Relaxed surfaces of Ba2Nb4O7 (P4/mmm)

Miller indices refer to the conventional cell with roughly a = 4.2 Å, c = 21.7 Å. A slab's termination, or an adsorbate's site, needn't be the most stable one. Unless it was free, the lattice is the bulk crystal's, which may come from another functional.

A (001) slab with BaNb4O6 beyond the crystal's formula (Ba7Nb16O27), relaxed in r2SCAN:
50
Lattice="4.1807 0 0 0 4.1807 0 0 0 53.9681" pbc="T T F"
O 0 0 7.938
Ba 2.09 2.09 8.066
O 2.09 0 9.909
O 0 2.09 9.909
Nb 0 0 9.986
Nb 2.09 0 12.042
Nb 0 2.09 12.042
O 2.09 2.09 12.028
Nb 0 0 14.064
O 2.09 0 14.15
O 0 2.09 14.15
O 0 0 16.149
Ba 2.09 2.09 16.155
Nb 0 0 18.237
O 2.09 0 18.151
O 0 2.09 18.151
Nb 2.09 0 20.264
Nb 0 2.09 20.264
O 2.09 2.09 20.264
Nb 0 0 22.302
O 2.09 0 22.383
O 0 2.09 22.383
Ba 2.09 2.09 24.289
O 0 0 24.394
Ba 0 0 26.984
O 2.09 2.09 26.984
O 0 0 29.574
Ba 2.09 2.09 29.679
O 2.09 0 31.585
O 0 2.09 31.585
Nb 0 0 31.667
Nb 2.09 0 33.704
Nb 0 2.09 33.704
O 2.09 2.09 33.704
Nb 0 0 35.731
O 2.09 0 35.817
O 0 2.09 35.817
O 0 0 37.819
Ba 2.09 2.09 37.813
O 2.09 0 39.818
O 0 2.09 39.818
Nb 0 0 39.904
Nb 2.09 0 41.926
Nb 0 2.09 41.926
O 2.09 2.09 41.94
Nb 0 0 43.982
O 2.09 0 44.059
O 0 2.09 44.059
Ba 2.09 2.09 45.902
O 0 0 46.03
